Relaxed structures from a DFT study of these cases:
- dichlorobis(cyclopentadienyl)hafnium adsorbed on β-Si3N4(0001) with 6.0 OH and 6.0 NH per nm²
- the reaction O-H* + HfCp2Cl2 → O-Hf(C5H5)2Cl* + HCl (HfCp2Cl2 = dichlorobis(cyclopentadienyl)hafnium) on β-Si3N4(0001) with 6.0 OH and 6.0 NH per nm²
- the reaction O-H* + HfCp2Cl2 → O-Hf(C5H5)Cl2* + CpH (HfCp2Cl2 = dichlorobis(cyclopentadienyl)hafnium) on β-Si3N4(0001) with 6.0 OH and 6.0 NH per nm²

They can include metastable forms and reference structures, such as a clean host or a free molecule. Learned potentials proposed many of the starting structures, and made any amorphous part.

A slab (C10Cl2H46HfN60O9Si45), relaxed in r2SCAN+rVV10 with the first 60 atoms held:
173
Lattice="13.1581 0 0 -6.5791 11.3953 0 0 0 30" pbc="T T F"
H 10.907 0.976 6
H 6.859 1.361 6
H 1.971 1.461 6
H 4.328 4.775 6
H 0.28 5.159 6
H 8.55 5.26 6
H -2.251 8.573 6
H 6.859 8.958 6
H 1.971 9.058 6
H 4.546 1.866 6.36
H -0.657 2.727 6.36
H 9.268 3.005 6.359
H -2.033 5.664 6.36
H 5.922 6.525 6.36
H 2.69 6.803 6.359
H 4.546 9.463 6.36
H -0.657 10.323 6.36
H -3.89 10.602 6.359
N 8.772 0 7.197
Si 10.487 0.212 7.197
Si 7.731 1.378 7.197
Si 1.52 2.207 7.197
N -0.203 2.392 7.197
N 4.609 2.426 7.197
N 8.752 2.779 7.197
N 2.193 3.798 7.197
Si 3.908 4.011 7.197
Si 1.152 5.177 7.197
Si 8.099 6.006 7.197
N -1.97 6.225 7.197
N 6.376 6.19 7.197
N 2.173 6.577 7.197
N -4.386 7.597 7.197
Si -2.672 7.809 7.197
Si 7.731 8.975 7.197
Si 1.52 9.804 7.197
N -0.203 9.989 7.197
N 4.609 10.023 7.197
N -4.406 10.375 7.197
N 4.386 0 8.649
N 10.985 1.02 8.649
N 1.97 1.372 8.649
N 6.782 1.406 8.649
Si 5.059 1.591 8.649
Si -1.152 2.42 8.649
Si 9.251 3.586 8.649
N -2.193 3.798 8.649
N 4.406 4.818 8.649
N 0.203 5.205 8.649
N 8.549 5.171 8.649
Si -1.52 5.39 8.649
Si 5.427 6.218 8.649
Si 2.672 7.384 8.649
N 4.386 7.597 8.649
N -2.173 8.617 8.649
N 1.97 8.969 8.649
N 6.782 9.003 8.649
Si 5.059 9.188 8.649
Si -1.152 10.017 8.649
Si -3.908 11.183 8.649
N 8.772 0.003 10.119
Si 10.492 0.202 10.099
Si 7.742 1.394 10.1
Si 1.504 2.208 10.097
N -0.221 2.399 10.1
N 4.615 2.404 10.102
N 8.77 2.793 10.103
N 2.196 3.796 10.114
Si 3.916 3.992 10.096
Si 1.162 5.186 10.096
Si 8.082 6.006 10.098
N -1.961 6.21 10.106
N 6.357 6.198 10.097
N 2.184 6.589 10.099
N 8.768 7.594 10.117
Si -2.67 7.795 10.098
Si 7.739 8.986 10.096
Si 1.505 9.809 10.098
N -0.222 9.988 10.102
N 4.612 10.009 10.097
N -4.393 10.385 10.098
N 1.943 1.37 11.545
N 4.424 4.789 11.545
N 1.955 8.982 11.546
N 6.794 9.03 11.545
N 10.998 0.998 11.551
N 6.806 1.431 11.554
Si 5.086 1.578 11.565
Si -1.163 2.412 11.566
Si 9.25 3.607 11.569
N 0.228 5.216 11.55
N 8.514 5.171 11.552
Si -1.491 5.397 11.578
Si 5.407 6.208 11.554
Si 2.66 7.408 11.56
N -2.189 8.599 11.55
Si 5.073 9.186 11.557
Si -1.164 9.99 11.57
Si -3.91 11.198 11.559
N -2.189 3.808 11.669
N 4.38 7.599 11.653
N -2.191 11.389 11.664
Si 10.475 0.222 13.017
Si 7.735 1.358 13.025
Si 1.539 2.214 13.008
N -0.163 2.422 12.971
N 4.582 2.435 12.973
N 8.766 2.735 12.976
Si 3.907 4.011 13.009
Si 1.176 5.147 13.002
Si 8.095 6.018 13.01
N 6.393 6.232 12.961
N -1.986 6.271 12.977
N 2.176 6.536 12.965
Si -2.703 7.818 13.013
Si 7.723 8.96 13.009
Si 1.537 9.817 13.015
N -0.155 9.986 12.953
N 4.57 10.038 12.968
N -4.406 10.334 12.969
N 8.779 0.001 13.145
N 2.215 3.785 13.115
N 8.753 7.596 13.127
H 4.108 1.816 13.63
H 9.533 2.653 13.645
H -0.475 3.123 13.645
H 2.938 6.466 13.639
H 6.093 6.957 13.613
H 4.09 9.418 13.621
H -3.636 10.246 13.63
H -2.292 5.65 13.725
H -0.545 10.528 13.718
H 1.867 0.436 14.231
H 6.027 1.966 14.235
H 8.457 4.233 14.228
H 5.27 5.216 14.212
H 6.01 9.558 14.224
O 10.933 1.071 14.331
O 6.764 1.34 14.335
O 2.055 1.386 14.321
H 11.837 1.416 14.26
O 4.363 4.879 14.317
O 0.269 5.027 14.343
O 8.551 5.194 14.338
H 1.827 8.069 14.314
O -2.347 8.717 14.337
O 6.746 8.93 14.32
O 2.076 9.005 14.329
H -0.274 5.783 14.597
H -1.468 8.61 14.719
Cl -2.162 4.038 15.983
Cl -0.382 7.306 16.397
H -3.449 7.809 16.399
H 8.583 5.426 16.729
H 0.961 3.886 16.939
C -3.455 7.236 17.315
C 9.104 5.977 17.495
Hf -1.572 5.611 17.7
C 0.513 4.209 17.867
H 1.504 6.159 18.238
H -0.95 2.589 18.303
C 0.793 5.411 18.548
C -2.819 7.599 18.534
C -0.502 3.529 18.585
H -2.259 8.505 18.708
C 9.39 5.535 18.811
H 9.072 4.6 19.249
C -3.031 6.56 19.463
C -0.868 4.324 19.69
C -0.071 5.504 19.662
H -1.615 4.079 20.428
H -0.1 6.311 20.378
H -2.682 6.539 20.483

A slab (C10Cl2H46HfN60O9Si45), relaxed in r2SCAN+rVV10 with the first 60 atoms held:
173
Lattice="13.1581 0 0 -6.5791 11.3953 0 0 0 30" pbc="T T F"
H 10.907 0.976 6
H 6.859 1.361 6
H 1.971 1.461 6
H 4.328 4.775 6
H 0.28 5.159 6
H 8.55 5.26 6
H -2.251 8.573 6
H 6.859 8.958 6
H 1.971 9.058 6
H 4.546 1.866 6.36
H -0.657 2.727 6.36
H 9.268 3.005 6.359
H -2.033 5.664 6.36
H 5.922 6.525 6.36
H 2.69 6.803 6.359
H 4.546 9.463 6.36
H -0.657 10.323 6.36
H -3.89 10.602 6.359
N 8.772 0 7.197
Si 10.487 0.212 7.197
Si 7.731 1.378 7.197
Si 1.52 2.207 7.197
N -0.203 2.392 7.197
N 4.609 2.426 7.197
N 8.752 2.779 7.197
N 2.193 3.798 7.197
Si 3.908 4.011 7.197
Si 1.152 5.177 7.197
Si 8.099 6.006 7.197
N -1.97 6.225 7.197
N 6.376 6.19 7.197
N 2.173 6.577 7.197
N -4.386 7.597 7.197
Si -2.672 7.809 7.197
Si 7.731 8.975 7.197
Si 1.52 9.804 7.197
N -0.203 9.989 7.197
N 4.609 10.023 7.197
N -4.406 10.375 7.197
N 4.386 0 8.649
N 10.985 1.02 8.649
N 1.97 1.372 8.649
N 6.782 1.406 8.649
Si 5.059 1.591 8.649
Si -1.152 2.42 8.649
Si 9.251 3.586 8.649
N -2.193 3.798 8.649
N 4.406 4.818 8.649
N 0.203 5.205 8.649
N 8.549 5.171 8.649
Si -1.52 5.39 8.649
Si 5.427 6.218 8.649
Si 2.672 7.384 8.649
N 4.386 7.597 8.649
N -2.173 8.617 8.649
N 1.97 8.969 8.649
N 6.782 9.003 8.649
Si 5.059 9.188 8.649
Si -1.152 10.017 8.649
Si -3.908 11.183 8.649
Si 10.495 0.194 10.096
Si 7.741 1.388 10.096
Si 1.503 2.207 10.098
N -0.221 2.399 10.097
N 4.619 2.411 10.106
N 8.763 2.791 10.099
N 2.189 3.796 10.114
Si 3.909 3.997 10.098
Si 1.16 5.188 10.096
Si 8.084 6.01 10.098
N -1.967 6.21 10.097
N 6.357 6.189 10.102
N 2.186 6.587 10.098
N -4.386 7.6 10.118
Si -2.666 7.799 10.099
Si 7.742 8.991 10.1
Si 1.504 9.805 10.097
N -0.221 9.996 10.101
N 4.615 10.001 10.102
N -4.389 10.39 10.103
N 2.195 11.393 10.114
N 11.002 0.991 11.545
N 4.389 4.801 11.549
N 0.214 5.232 11.544
N 8.534 5.183 11.546
N 1.943 8.967 11.546
N 1.935 1.373 11.553
N 6.807 1.418 11.551
Si 5.088 1.599 11.579
Si -1.172 2.409 11.554
Si 9.239 3.61 11.56
Si -1.506 5.387 11.557
Si 5.415 6.192 11.569
Si 2.669 7.4 11.559
N -2.16 8.595 11.552
N 6.805 9.027 11.553
Si 5.086 9.175 11.565
Si -1.163 10.009 11.567
Si -3.909 11.203 11.57
N 4.39 0.01 11.67
N 10.959 3.8 11.654
N 4.388 7.591 11.664
Si 10.485 0.213 13.009
Si 7.754 1.349 13.003
Si 1.517 2.219 13.01
N -0.186 2.433 12.962
N 4.594 2.475 12.977
N 8.756 2.738 12.967
Si 3.876 4.022 13.012
Si 1.144 5.162 13.009
Si 8.116 6.018 13.015
N -2.01 6.238 12.969
N 6.424 6.187 12.95
N 2.172 6.536 12.969
Si -2.683 7.819 13.018
Si 7.734 8.953 13.025
Si 1.539 9.812 13.009
N -0.164 10.019 12.971
N 4.583 10.033 12.973
N -4.394 10.332 12.977
N 2.174 3.798 13.127
N -4.379 7.597 13.146
N 2.214 11.382 13.116
H 9.52 2.662 13.637
H -0.484 3.159 13.613
H -2.491 5.618 13.621
H 2.942 6.449 13.631
H 4.109 9.413 13.63
H -3.627 10.249 13.646
H -0.475 10.72 13.646
H 4.285 1.854 13.724
H 6.03 6.72 13.719
H 1.882 0.438 14.232
H 11.849 1.42 14.208
H -0.571 5.758 14.223
H 1.866 8.034 14.232
H 6.027 9.559 14.237
O 10.943 1.082 14.316
O 6.848 1.229 14.344
O 1.978 1.4 14.339
H 8.414 4.264 14.297
O 4.23 4.925 14.334
O 0.167 5.131 14.319
O 8.653 5.202 14.327
O -2.223 8.666 14.332
O 6.762 8.932 14.335
H -1.32 9.012 14.26
O 2.055 8.983 14.322
H 6.305 1.983 14.602
H 5.098 4.801 14.737
Cl 4.421 0.208 15.983
H 2.969 3.8 16.223
Cl 6.154 3.494 16.407
H 1.935 1.419 16.802
H 7.465 0.015 17.035
C 2.997 3.315 17.188
C 2.448 2.058 17.501
Hf 4.944 1.805 17.699
C 7.011 0.384 17.943
H 8.026 2.334 18.242
C 3.627 3.82 18.358
H 4.153 4.759 18.434
H -1.059 10.2 18.43
C 7.302 1.609 18.575
C -0.601 11.145 18.678
C 2.765 1.757 18.847
H 2.483 0.861 19.379
C 3.473 2.867 19.384
C 5.616 0.594 19.747
C 6.428 1.761 19.676
H 6.406 2.598 20.356
H 3.836 2.958 20.396
H 4.861 0.39 20.49

A slab (C10Cl2H46HfN60O9Si45), relaxed in r2SCAN+rVV10 with the first 60 atoms held:
173
Lattice="13.1581 0 0 -6.5791 11.3953 0 0 0 30" pbc="T T F"
H 10.907 0.976 6
H 6.859 1.361 6
H 1.971 1.461 6
H 4.328 4.775 6
H 0.28 5.159 6
H 8.55 5.26 6
H -2.251 8.573 6
H 6.859 8.958 6
H 1.971 9.058 6
H 4.546 1.866 6.36
H -0.657 2.727 6.36
H 9.268 3.005 6.359
H -2.033 5.664 6.36
H 5.922 6.525 6.36
H 2.69 6.803 6.359
H 4.546 9.463 6.36
H -0.657 10.323 6.36
H -3.89 10.602 6.359
N 8.772 0 7.197
Si 10.487 0.212 7.197
Si 7.731 1.378 7.197
Si 1.52 2.207 7.197
N -0.203 2.392 7.197
N 4.609 2.426 7.197
N 8.752 2.779 7.197
N 2.193 3.798 7.197
Si 3.908 4.011 7.197
Si 1.152 5.177 7.197
Si 8.099 6.006 7.197
N -1.97 6.225 7.197
N 6.376 6.19 7.197
N 2.173 6.577 7.197
N -4.386 7.597 7.197
Si -2.672 7.809 7.197
Si 7.731 8.975 7.197
Si 1.52 9.804 7.197
N -0.203 9.989 7.197
N 4.609 10.023 7.197
N -4.406 10.375 7.197
N 4.386 0 8.649
N 10.985 1.02 8.649
N 1.97 1.372 8.649
N 6.782 1.406 8.649
Si 5.059 1.591 8.649
Si -1.152 2.42 8.649
Si 9.251 3.586 8.649
N -2.193 3.798 8.649
N 4.406 4.818 8.649
N 0.203 5.205 8.649
N 8.549 5.171 8.649
Si -1.52 5.39 8.649
Si 5.427 6.218 8.649
Si 2.672 7.384 8.649
N 4.386 7.597 8.649
N -2.173 8.617 8.649
N 1.97 8.969 8.649
N 6.782 9.003 8.649
Si 5.059 9.188 8.649
Si -1.152 10.017 8.649
Si -3.908 11.183 8.649
N 8.771 -0.001 10.119
Si 10.492 0.196 10.097
Si 7.738 1.389 10.1
Si 1.506 2.209 10.099
N -0.22 2.396 10.097
N 4.616 2.409 10.103
N 8.761 2.791 10.097
N 2.193 3.799 10.116
Si 3.914 3.996 10.099
Si 1.163 5.19 10.096
Si 8.083 6.009 10.098
N -1.969 6.207 10.095
N 6.357 6.196 10.101
N 2.188 6.59 10.1
N -4.385 7.598 10.122
Si -2.665 7.797 10.098
Si 7.741 8.99 10.099
Si 1.503 9.806 10.097
N -0.222 9.995 10.102
N 4.616 10.004 10.102
N -4.392 10.391 10.103
N 10.997 0.99 11.548
N 0.218 5.232 11.544
N 8.519 5.174 11.549
Si -1.502 5.376 11.549
N 1.938 8.974 11.549
N 1.94 1.38 11.555
N 6.801 1.428 11.556
Si 5.078 1.59 11.572
Si -1.168 2.403 11.555
Si 9.243 3.606 11.557
N 10.962 3.794 11.643
N 4.414 4.792 11.551
Si 5.413 6.201 11.565
Si 2.666 7.406 11.563
N -2.156 8.586 11.553
N 6.805 9.024 11.554
Si 5.084 9.183 11.566
Si -1.167 10.005 11.567
Si -3.914 11.206 11.57
N 4.386 0.003 11.659
N 4.387 7.597 11.664
Si 10.475 0.219 13.016
Si 7.741 1.365 13.017
Si 1.523 2.227 13.017
N -0.179 2.431 12.961
N 4.57 2.446 12.976
N 8.767 2.737 12.965
Si 3.886 4.017 13.02
Si 1.148 5.166 13.013
Si 8.113 6.014 13.017
N -2.023 6.215 12.955
N 6.411 6.216 12.971
N 2.177 6.54 12.972
Si -2.68 7.798 13.011
Si 7.744 8.96 13.018
Si 1.532 9.818 13.015
N -0.173 10.023 12.978
N 4.575 10.039 12.974
N -4.391 10.331 12.972
N 8.777 -0.001 13.14
N 2.186 3.808 13.134
N -4.381 7.592 13.152
H 9.539 2.645 13.625
H -0.486 3.143 13.623
H -2.504 5.593 13.605
H 2.953 6.43 13.625
H 6.103 6.923 13.637
H 4.108 9.419 13.635
H -0.494 10.724 13.65
H 4.153 1.826 13.673
H -3.653 10.311 13.677
H 11.847 1.406 14.239
H 8.448 4.233 14.247
H -0.592 5.757 14.185
H 1.89 8.028 14.218
H -1.319 9.025 14.22
O 10.932 1.09 14.319
O 4.33 4.897 14.322
O 0.156 5.146 14.311
H 5.254 5.188 14.27
O 8.639 5.183 14.322
O -2.183 8.595 14.337
O 6.769 8.922 14.329
O 2.059 8.982 14.314
H 6.041 9.56 14.257
H 1.878 0.499 14.377
O 6.819 1.316 14.356
O 2.012 1.454 14.355
H 6.06 1.914 14.376
Cl -2.307 11.382 15.821
H -4.091 8.941 15.98
H 0.585 10.915 16.073
H -0.073 8.299 16.204
C -3.902 8.922 17.039
C 0.06 8.97 17.039
C 0.425 10.338 16.97
H -2.515 7.201 17.233
C -3.056 8.01 17.7
H -5.046 10.677 17.796
Hf -1.921 10.203 17.909
C -4.41 9.829 17.998
C 0.485 10.84 18.281
C -0.062 8.622 18.406
H 7.264 0.466 18.56
H -0.303 7.643 18.788
C -3.054 8.342 19.084
C 0.174 9.781 19.175
C -3.903 9.455 19.262
Cl 4.364 0.685 19.367
H -2.521 7.824 19.866
H -4.087 9.968 20.193
H 0.125 9.856 20.251

A slab (C10Cl2H46HfN60O9Si45), relaxed in r2SCAN+rVV10 with the first 60 atoms held:
173
Lattice="13.1581 0 0 -6.5791 11.3953 0 0 0 30" pbc="T T F"
H 10.907 0.976 6
H 6.859 1.361 6
H 1.971 1.461 6
H 4.328 4.775 6
H 0.28 5.159 6
H 8.55 5.26 6
H -2.251 8.573 6
H 6.859 8.958 6
H 1.971 9.058 6
H 4.546 1.866 6.36
H -0.657 2.727 6.36
H 9.268 3.005 6.359
H -2.033 5.664 6.36
H 5.922 6.525 6.36
H 2.69 6.803 6.359
H 4.546 9.463 6.36
H -0.657 10.323 6.36
H -3.89 10.602 6.359
N 8.772 0 7.197
Si 10.487 0.212 7.197
Si 7.731 1.378 7.197
Si 1.52 2.207 7.197
N -0.203 2.392 7.197
N 4.609 2.426 7.197
N 8.752 2.779 7.197
N 2.193 3.798 7.197
Si 3.908 4.011 7.197
Si 1.152 5.177 7.197
Si 8.099 6.006 7.197
N -1.97 6.225 7.197
N 6.376 6.19 7.197
N 2.173 6.577 7.197
N -4.386 7.597 7.197
Si -2.672 7.809 7.197
Si 7.731 8.975 7.197
Si 1.52 9.804 7.197
N -0.203 9.989 7.197
N 4.609 10.023 7.197
N -4.406 10.375 7.197
N 4.386 0 8.649
N 10.985 1.02 8.649
N 1.97 1.372 8.649
N 6.782 1.406 8.649
Si 5.059 1.591 8.649
Si -1.152 2.42 8.649
Si 9.251 3.586 8.649
N -2.193 3.798 8.649
N 4.406 4.818 8.649
N 0.203 5.205 8.649
N 8.549 5.171 8.649
Si -1.52 5.39 8.649
Si 5.427 6.218 8.649
Si 2.672 7.384 8.649
N 4.386 7.597 8.649
N -2.173 8.617 8.649
N 1.97 8.969 8.649
N 6.782 9.003 8.649
Si 5.059 9.188 8.649
Si -1.152 10.017 8.649
Si -3.908 11.183 8.649
N 8.769 -0.001 10.115
Si 10.489 0.199 10.096
Si 7.739 1.391 10.097
Si 1.507 2.213 10.098
N -0.221 2.391 10.106
N 4.611 2.41 10.098
N 8.767 2.79 10.1
N 2.192 3.804 10.115
Si 3.913 3.998 10.096
Si 1.16 5.192 10.098
Si 8.087 6.006 10.099
N -1.967 6.202 10.103
N 6.361 6.195 10.097
N 2.188 6.589 10.097
N -4.384 7.595 10.119
Si -2.664 7.793 10.101
Si 7.742 8.986 10.098
Si 1.499 9.807 10.096
N -0.226 9.995 10.103
N 4.614 10.007 10.099
N -4.398 10.392 10.102
N 1.964 1.396 11.549
N 6.794 1.431 11.546
N 4.423 4.795 11.544
N 1.935 8.969 11.545
N 6.8 9.006 11.545
N 10.983 0.992 11.551
Si 5.073 1.585 11.559
Si -1.159 2.391 11.579
Si 9.25 3.599 11.566
N 0.22 5.235 11.552
N 8.523 5.169 11.551
Si -1.503 5.381 11.569
Si 5.418 6.208 11.557
Si 2.672 7.408 11.554
N -2.164 8.584 11.554
Si 5.085 9.185 11.56
Si -1.177 10 11.565
Si -3.925 11.206 11.569
N 4.379 0.001 11.663
N -2.186 3.789 11.67
N 4.39 7.6 11.654
N -4.437 10.333 12.946
Si 10.449 0.206 13.003
Si 7.728 1.358 13.009
Si 1.546 2.228 13.012
N -0.154 2.382 12.98
N 4.571 2.447 12.968
N 8.76 2.728 12.971
Si 3.897 4.025 13.008
Si 1.162 5.174 13.009
Si 8.112 6.01 13.018
N -2.015 6.234 12.976
N 6.407 6.218 12.969
N 2.198 6.542 12.962
Si -2.693 7.817 13.027
Si 7.732 8.953 13.014
Si 1.52 9.805 13.01
N -0.183 10.009 12.973
N 4.572 10.04 12.966
N 2.201 3.816 13.124
N 8.768 7.589 13.146
N 2.171 11.383 13.117
H 4.115 1.823 13.633
H 9.524 2.646 13.644
H -2.471 5.612 13.644
H 2.976 6.438 13.614
H 6.111 6.945 13.62
H 4.126 9.415 13.636
H -0.483 10.728 13.63
H -0.532 2.976 13.718
H -3.808 10.443 13.735
H 6.024 1.966 14.23
H 5.27 5.212 14.223
H -0.564 5.746 14.231
H 1.88 8.021 14.211
H -1.31 8.99 14.235
O 10.802 1.05 14.345
O 6.751 1.328 14.321
O 2.155 1.465 14.327
H 8.465 4.231 14.255
O 4.359 4.886 14.319
O 0.222 5.182 14.338
O 8.616 5.186 14.331
O -2.219 8.662 14.339
O 6.758 8.896 14.327
O 2.042 8.975 14.317
H 6.068 9.576 14.3
H 11.731 1.17 14.572
H 1.574 0.859 14.805
Cl -2.027 3.664 15.987
H 1.763 3.268 16.126
Cl -0.027 0.526 16.392
H 0.198 5.286 16.873
H 9.395 1.292 17.088
C 1.364 3.426 17.117
C 0.542 4.495 17.519
Hf -0.874 2.423 17.688
C 9.989 1.424 17.98
H 4.517 10.904 18.118
H 2.134 1.666 18.248
C 1.56 2.58 18.241
C 10.891 0.488 18.519
H 9.486 3.501 18.608
C 10.047 2.596 18.779
C 0.188 4.299 18.874
C 0.843 3.119 19.327
H -0.435 4.95 19.467
C 11.539 1.081 19.628
C 10.994 2.383 19.801
H 12.289 0.615 20.249
H 0.794 2.708 20.323
H 11.262 3.085 20.575

A slab (C10Cl2H46HfN60O9Si45), relaxed in r2SCAN+rVV10 with the first 60 atoms held:
173
Lattice="13.1581 0 0 -6.5791 11.3953 0 0 0 30" pbc="T T F"
H 10.907 0.976 6
H 6.859 1.361 6
H 1.971 1.461 6
H 4.328 4.775 6
H 0.28 5.159 6
H 8.55 5.26 6
H -2.251 8.573 6
H 6.859 8.958 6
H 1.971 9.058 6
H 4.546 1.866 6.36
H -0.657 2.727 6.36
H 9.268 3.005 6.359
H -2.033 5.664 6.36
H 5.922 6.525 6.36
H 2.69 6.803 6.359
H 4.546 9.463 6.36
H -0.657 10.323 6.36
H -3.89 10.602 6.359
N 8.772 0 7.197
Si 10.487 0.212 7.197
Si 7.731 1.378 7.197
Si 1.52 2.207 7.197
N -0.203 2.392 7.197
N 4.609 2.426 7.197
N 8.752 2.779 7.197
N 2.193 3.798 7.197
Si 3.908 4.011 7.197
Si 1.152 5.177 7.197
Si 8.099 6.006 7.197
N -1.97 6.225 7.197
N 6.376 6.19 7.197
N 2.173 6.577 7.197
N -4.386 7.597 7.197
Si -2.672 7.809 7.197
Si 7.731 8.975 7.197
Si 1.52 9.804 7.197
N -0.203 9.989 7.197
N 4.609 10.023 7.197
N -4.406 10.375 7.197
N 4.386 0 8.649
N 10.985 1.02 8.649
N 1.97 1.372 8.649
N 6.782 1.406 8.649
Si 5.059 1.591 8.649
Si -1.152 2.42 8.649
Si 9.251 3.586 8.649
N -2.193 3.798 8.649
N 4.406 4.818 8.649
N 0.203 5.205 8.649
N 8.549 5.171 8.649
Si -1.52 5.39 8.649
Si 5.427 6.218 8.649
Si 2.672 7.384 8.649
N 4.386 7.597 8.649
N -2.173 8.617 8.649
N 1.97 8.969 8.649
N 6.782 9.003 8.649
Si 5.059 9.188 8.649
Si -1.152 10.017 8.649
Si -3.908 11.183 8.649
N 8.774 0.002 10.116
Si 10.493 0.201 10.097
Si 7.738 1.388 10.105
Si 1.506 2.206 10.101
N -0.219 2.399 10.097
N 4.619 2.408 10.103
N 8.765 2.789 10.097
N 2.191 3.796 10.119
Si 3.911 3.994 10.098
Si 1.162 5.189 10.098
Si 8.079 6.008 10.095
N -1.967 6.211 10.1
N 6.354 6.193 10.101
N 2.183 6.592 10.1
N 8.766 7.596 10.112
Si -2.673 7.797 10.096
Si 7.739 8.99 10.096
Si 1.509 9.808 10.094
N -0.219 9.987 10.104
N 4.614 10.008 10.098
N -4.392 10.389 10.101
N 11.003 0.997 11.547
N 4.391 4.805 11.544
N 8.519 5.17 11.544
N 1.973 8.987 11.54
N 6.796 9.029 11.546
N 1.939 1.372 11.554
N 6.805 1.414 11.565
Si 5.082 1.587 11.573
Si -1.158 2.41 11.561
Si 9.251 3.605 11.554
N 0.22 5.233 11.55
Si -1.497 5.391 11.562
Si 5.403 6.199 11.561
Si 2.664 7.405 11.563
N -2.187 8.594 11.551
Si 5.076 9.185 11.559
Si -1.164 9.992 11.568
Si -3.907 11.202 11.567
N -2.188 3.804 11.657
N 4.385 7.599 11.665
N -2.188 11.389 11.662
N 4.559 2.465 12.933
N -0.145 9.97 12.945
Si 10.478 0.226 13.011
Si 7.738 1.379 13.032
Si 1.547 2.218 13.024
N -0.164 2.425 12.967
N 8.782 2.736 12.958
Si 3.886 4.018 13.015
Si 1.15 5.164 13.018
Si 8.097 6.003 13.006
N -2.009 6.243 12.98
N 6.397 6.202 12.968
N 2.165 6.546 12.973
Si -2.71 7.807 13.004
Si 7.727 8.953 13.009
Si 1.547 9.82 13
N 4.576 10.043 12.971
N -4.398 10.324 12.971
N 8.781 0.005 13.143
N 2.186 3.806 13.15
N 8.749 7.582 13.113
H 9.553 2.649 13.619
H -0.463 3.149 13.621
H -2.491 5.613 13.622
H 2.933 6.463 13.638
H 6.091 6.912 13.632
H 4.093 9.421 13.619
H -3.642 10.263 13.652
H 4.442 1.907 13.77
H -0.637 10.194 13.802
H 1.852 0.435 14.247
H 11.855 1.415 14.218
H 8.429 4.227 14.232
H -0.559 5.759 14.245
H 6.012 9.553 14.209
O 10.945 1.085 14.322
O 2.018 1.386 14.345
O 4.337 4.884 14.327
O 0.165 5.118 14.323
H 5.267 5.153 14.262
O 8.622 5.177 14.317
H 1.834 8.088 14.318
O -2.329 8.676 14.328
O 6.747 8.925 14.318
O 2.094 9.023 14.325
O 6.893 1.582 14.403
H 6.346 0.894 14.806
H -1.535 8.449 14.833
H 1.68 11.214 15.845
Cl -1.672 11.234 15.991
Cl -0.144 7.908 16.452
C 1.525 11.052 16.901
H 2.42 9.052 17.206
H 7.044 1.505 17.539
H -3.147 8.096 17.485
C 1.931 9.915 17.626
Hf -0.582 9.927 17.72
C 7.473 0.55 17.802
H -3.659 10.677 17.951
C -2.709 8.698 18.266
C -2.976 10.059 18.509
C 1.526 10.08 18.971
C 0.896 11.352 19.081
C -1.724 8.274 19.197
H -1.295 7.286 19.251
C -2.136 10.497 19.56
H 1.699 9.381 19.776
H 4.473 0.098 19.973
H 7.074 0.389 19.984
C -1.377 9.379 20
H -0.659 9.378 20.805
